Relaxed surfaces of CuAgAl2S4 (Pc)

Miller indices refer to the conventional cell with roughly a = 6.5 Å, b = 7.8 Å, c = 6.5 Å, beta = 106.3°. A slab's termination, or an adsorbate's site, needn't be the most stable one. Unless it was free, the lattice is the bulk crystal's, which may come from another functional.

A (011) slab (6 Ag, 12 Al, 6 Cu and 24 S atoms), relaxed in r2SCAN with the first 18 atoms held:
48
Lattice="6.5469 0 0 1.9116 9.9465 0 0 0 28.3431" pbc="T T F"
S 4.47 2.892 11.439
Cu 5.552 4.882 12.052
Ag 3.321 9.816 12.212
S 1.174 4.226 12.691
S 5.706 9.304 12.738
Cu 4.596 1.492 13.319
Ag 2.366 6.318 13.393
S 4.75 5.917 14.007
S 0.218 1.013 14.099
Al 1.343 2.915 14.516
Al 5.607 7.957 14.565
S 3.514 2.527 15.126
S 7.735 7.62 15.184
Al 4.651 4.431 15.723
Al 2.299 9.467 15.779
S 6.779 3.901 16.187
S 4.47 8.957 16.291
Cu 3.64 1.001 16.904
S 3.262 7.803 7.532
S 5.878 3.08 7.722
Ag 3.726 3.945 7.957
Cu 8.088 8.871 8.177
Ag 4.011 9.881 8.643
Cu 6.262 4.893 8.989
S 6.508 9.899 9.207
S 2.029 4.918 9.271
Al 3.214 6.855 9.539
Al 5.621 1.994 9.638
S 1.202 1.546 10.297
S 5.361 6.45 10.316
Al 2.31 3.393 10.928
Al 6.562 8.328 10.873
S 2.14 7.78 11.306
Ag 1.391 5.957 17.125
S 5.811 0.372 17.542
S 3.805 5.409 17.584
Cu 4.521 7.581 18.178
Ag 6.771 2.577 18.397
S 2.715 2.115 18.719
S 6.68 7.146 18.94
Al 7.875 9.06 19.435
Al 3.712 4.082 19.451
Al 3.005 0.28 19.92
Al 7.163 5.288 20.039
S 3.456 8.576 19.979
S 5.72 3.676 20.372
S 2.516 5.059 21.027
S 4.825 0.087 21.062

A (010) slab (4 Ag, 8 Al, 4 Cu and 16 S atoms), relaxed in r2SCAN:
32
Lattice="6.5007 0 0 -1.9252 6.2574 0 0 0 28.3059" pbc="T T F"
S 3.544 2.181 6.761
S -0.892 5.402 7.504
Al 5.138 3.229 7.784
Cu 3.059 0.306 7.863
Ag 2.593 3.048 8.895
S 0.137 2.254 9.098
Al 0.005 0.01 9.307
S 2.415 5.571 9.448
Ag -0.892 3.148 11.237
S -0.876 5.666 11.25
S 3.233 2.247 11.33
Al 1.314 6.25 11.328
Al 2.304 3.108 13.192
S 2.355 5.395 13.169
Cu 4.547 6.218 13.232
S 0.2 2.297 13.353
S 3.451 2.297 14.953
Al -0.946 3.108 15.114
S -0.896 5.395 15.137
Cu 1.297 6.218 15.074
S -0.017 2.247 16.976
Al 4.565 6.25 16.978
Ag 2.359 3.148 17.068
S 2.374 5.666 17.056
S -0.835 5.571 18.858
Al 3.256 0.01 18.999
S 3.387 2.254 19.208
Ag -0.657 3.048 19.411
Cu 6.31 0.306 20.443
Al 1.888 3.229 20.522
S 2.358 5.402 20.802
S 0.293 2.181 21.545

A (011) slab (6 Ag, 12 Al, 6 Cu and 24 S atoms), relaxed in r2SCAN with the first 18 atoms held:
48
Lattice="6.5469 0 0 1.9116 9.9465 0 0 0 28.3415" pbc="T T F"
Ag 2.366 6.318 11.438
S 0.218 1.013 12.144
S 4.75 5.917 12.052
Al 1.343 2.915 12.561
Al 5.607 7.957 12.61
S 3.514 2.527 13.171
S 7.735 7.62 13.229
Al 4.651 4.431 13.768
Al 2.299 9.467 13.824
S 6.779 3.901 14.232
S 4.47 8.957 14.336
Cu 3.64 1.001 14.949
Ag 1.41 5.934 15.109
S 5.809 0.345 15.588
S 3.794 5.423 15.635
Cu 4.596 7.558 16.216
Ag 7.001 2.437 16.29
S 2.838 2.036 16.904
S 2.38 4.853 7.225
S 6.42 9.891 7.343
S 1.198 1.588 8.001
Al 3.355 6.418 8.327
S 5.551 6.412 8.349
Al 5.583 1.511 8.375
Al 2.264 3.37 8.857
Al 6.519 8.358 8.93
S 2.173 7.915 9.417
S 4.443 2.964 9.616
Ag 1.424 0.156 10.06
Cu 5.604 4.923 10.106
S 1.204 4.19 10.699
S 5.638 9.319 10.82
Cu 4.597 1.464 11.358
S 6.773 7.104 17.022
Al 3.65 4.075 17.445
Al 7.926 8.992 17.425
S 3.57 8.65 18.019
S 5.783 3.765 18.071
Al 2.795 0.63 18.711
Al 6.778 5.659 18.79
S 5.009 0.194 19.095
S 2.498 5.208 19.084
Cu 4.072 6.928 19.386
Ag 6.582 2.096 19.694
Cu 2.401 3.314 20.095
Ag 6.406 8.286 20.447
S 2.121 1.299 20.723
S 5.704 6.076 20.688

A (110) slab (6 Ag, 12 Al, 6 Cu and 24 S atoms), relaxed in r2SCAN with the first 18 atoms held:
48
Lattice="6.5007 0 0 -1.9252 9.9742 0 0 0 28.4314" pbc="T T F"
Ag 3.692 2.135 11.486
S 2.842 9.921 12.073
S 0.438 5.197 12.221
Al 0.362 0.553 12.639
Al 2.635 5.625 12.611
S -0.408 8.652 13.094
S 3.688 3.754 13.383
Al 1.687 9.077 13.807
Al -0.615 4.044 13.885
S 2.672 7.125 14.276
S 0.41 2.048 14.371
Cu 2.612 2.492 15.052
Ag 5.017 7.613 15.108
S 3.661 0.476 15.637
S -0.578 5.352 15.705
Cu 5.862 1.047 16.216
Ag 1.767 6.06 16.359
S 2.842 3.872 16.946
S 2.352 1.038 7.348
S 4.781 6.278 7.276
S 1.583 4.83 8.023
Al 0.136 6.437 8.349
Al 4.216 1.331 8.394
S 3.694 9.607 8.389
Al 3.618 5.251 8.847
Al 1.233 0.105 9.009
S 4.639 3.257 9.386
S 0.475 8.171 9.678
Ag 0.559 3.809 10.08
Cu 2.712 8.548 10.187
S 1.295 1.471 10.818
S 3.666 6.502 10.785
Cu -0.652 7.066 11.347
S -1.48 9.141 17.123
Al 4.94 4.444 17.494
Al 0.703 9.61 17.499
S -0.394 2.581 18.006
S 1.808 7.755 18.227
Al 1.701 3.102 18.747
Al 3.985 8.066 18.894
S 5.094 6.044 19.121
S 2.834 1.158 19.175
Cu 0.926 6.086 19.413
Ag 5.313 1.043 19.8
Cu 3.385 5.185 20.092
S 1.531 4.297 20.611
Ag -0.585 9.936 20.559
S 3.863 8.87 20.958
